Relaxed structures from a DFT study of CH3C(C)CH2 adsorbed on Al-terminated Al3Ti(110)

They can include metastable forms and reference structures, such as a clean host or a free molecule. Learned potentials proposed many of the starting structures, and made any amorphous part.

A slab (Al66C4H5Ti18), relaxed in rev-vdW-DF2 with the first 48 atoms held:
93
Lattice="10.842 0 0 -2.7105 12.9145 0 0 0 25" pbc="T T F"
Al 1.355 2.152 6
Al 4.066 2.152 6
Al 6.776 2.152 6
Al 9.487 2.152 6
Al -1.355 6.457 6
Al 1.355 6.457 6
Al 4.066 6.457 6
Al 6.776 6.457 6
Al -1.355 10.762 6
Al 1.355 10.762 6
Al 4.066 10.762 6
Al 6.776 10.762 6
Al 0 0 7.355
Ti 2.711 0 7.355
Al 5.421 0 7.355
Ti 8.132 0 7.355
Ti 0 4.305 7.355
Al 2.71 4.305 7.355
Ti 5.421 4.305 7.355
Al 8.132 4.305 7.355
Al 0 8.61 7.355
Ti 2.711 8.61 7.355
Al 5.421 8.61 7.355
Ti 8.131 8.61 7.355
Al 1.355 2.152 8.71
Al 4.066 2.152 8.71
Al 6.776 2.152 8.71
Al 9.487 2.152 8.71
Al -1.355 6.457 8.71
Al 1.355 6.457 8.71
Al 4.066 6.457 8.71
Al 6.776 6.457 8.71
Al -1.355 10.762 8.71
Al 1.355 10.762 8.71
Al 4.066 10.762 8.71
Al 6.776 10.762 8.71
Ti 0 0 10.066
Al 2.711 0 10.066
Ti 5.421 0 10.066
Al 8.132 0 10.066
Al 0 4.305 10.066
Ti 2.71 4.305 10.066
Al 5.421 4.305 10.066
Ti 8.132 4.305 10.066
Ti 0 8.61 10.066
Al 2.711 8.61 10.066
Ti 5.421 8.61 10.066
Al 8.131 8.61 10.066
Al 6.787 10.747 11.346
Al 4.067 2.148 11.39
Al 1.362 2.153 11.401
Al 6.788 2.151 11.425
Al 9.483 6.447 11.408
Al 1.355 6.455 11.412
Al 4.064 6.458 11.412
Al 6.773 6.452 11.409
Al -1.351 10.764 11.405
Al 1.366 10.762 11.383
Al 9.486 2.144 11.453
Al 4.079 10.78 11.485
Ti 0 4.285 12.794
Ti 5.421 4.28 12.787
Ti 2.71 8.618 12.809
Ti 8.14 8.591 12.775
Ti 0.01 12.897 12.765
Al 2.685 12.872 12.812
Ti 8.162 0.068 12.889
Al 8.134 4.29 12.928
Al -2.665 12.898 12.876
Al 2.712 4.304 12.962
Al 0.003 8.568 12.963
Al 5.418 8.62 13.034
Al 6.837 10.728 13.945
Al 4.024 2.116 14.039
Al 1.332 10.718 14.024
Al 1.39 2.12 14.056
Al 6.652 2.249 14.137
Al -1.349 6.439 14.066
Al 1.365 6.447 14.073
Al 4.071 6.446 14.07
Al 6.776 6.441 14.061
Al -1.342 10.727 14.052
Al 9.6 2.282 14.195
Al 4.057 10.79 14.259
C 8.117 1.104 14.821
C 5.38 12.911 15.682
C 4.181 12.106 15.935
H 3.239 12.668 15.856
H 10.238 0.003 16.084
C 6.582 12.582 16.537
H 6.652 11.511 16.788
H 4.223 11.514 16.86
H 9.166 0.208 17.493

A slab (Al66C4H5Ti18), relaxed in rev-vdW-DF2 with the first 48 atoms held:
93
Lattice="10.842 0 0 -2.7105 12.9145 0 0 0 25" pbc="T T F"
Al 1.355 2.152 6
Al 4.066 2.152 6
Al 6.776 2.152 6
Al 9.487 2.152 6
Al -1.355 6.457 6
Al 1.355 6.457 6
Al 4.066 6.457 6
Al 6.776 6.457 6
Al -1.355 10.762 6
Al 1.355 10.762 6
Al 4.066 10.762 6
Al 6.776 10.762 6
Al 0 0 7.355
Ti 2.711 0 7.355
Al 5.421 0 7.355
Ti 8.132 0 7.355
Ti 0 4.305 7.355
Al 2.71 4.305 7.355
Ti 5.421 4.305 7.355
Al 8.132 4.305 7.355
Al 0 8.61 7.355
Ti 2.711 8.61 7.355
Al 5.421 8.61 7.355
Ti 8.131 8.61 7.355
Al 1.355 2.152 8.71
Al 4.066 2.152 8.71
Al 6.776 2.152 8.71
Al 9.487 2.152 8.71
Al -1.355 6.457 8.71
Al 1.355 6.457 8.71
Al 4.066 6.457 8.71
Al 6.776 6.457 8.71
Al -1.355 10.762 8.71
Al 1.355 10.762 8.71
Al 4.066 10.762 8.71
Al 6.776 10.762 8.71
Ti 0 0 10.066
Al 2.711 0 10.066
Ti 5.421 0 10.066
Al 8.132 0 10.066
Al 0 4.305 10.066
Ti 2.71 4.305 10.066
Al 5.421 4.305 10.066
Ti 8.132 4.305 10.066
Ti 0 8.61 10.066
Al 2.711 8.61 10.066
Ti 5.421 8.61 10.066
Al 8.131 8.61 10.066
Al 9.498 2.167 11.348
Al 1.359 2.151 11.406
Al 4.077 2.153 11.383
Al 1.353 6.466 11.407
Al 4.068 6.463 11.412
Al 6.773 6.46 11.415
Al 9.482 6.457 11.408
Al -1.348 10.763 11.4
Al 1.358 10.768 11.39
Al 4.078 10.763 11.425
Al 6.789 2.135 11.486
Al 6.775 10.768 11.452
Ti 2.72 0.019 12.765
Al 5.395 0.042 12.814
Ti 0.01 4.321 12.77
Ti 5.422 4.301 12.812
Ti 2.712 8.633 12.788
Ti 8.133 8.63 12.793
Al 0.046 0.019 12.874
Al 5.425 8.622 12.927
Ti 5.452 12.847 12.889
Al 2.714 4.346 12.959
Al 8.13 4.297 13.033
Al 0.001 8.614 12.96
Al 9.547 2.189 13.946
Al 4.045 2.198 14.023
Al 1.315 10.8 14.039
Al 1.37 2.189 14.054
Al -1.349 6.471 14.063
Al 1.359 6.476 14.069
Al 4.072 6.471 14.07
Al 6.785 6.468 14.069
Al 3.942 10.664 14.136
Al -1.32 10.798 14.054
Al 6.89 10.633 14.194
Al 6.766 2.124 14.26
C 5.407 11.813 14.821
C 8.086 0.002 15.686
H 5.945 0.243 15.851
C 6.886 0.806 15.935
H 7.521 12.911 16.095
C 9.285 0.329 16.546
H 9.352 1.399 16.801
H 6.925 1.397 16.862
H 6.446 12.699 17.5
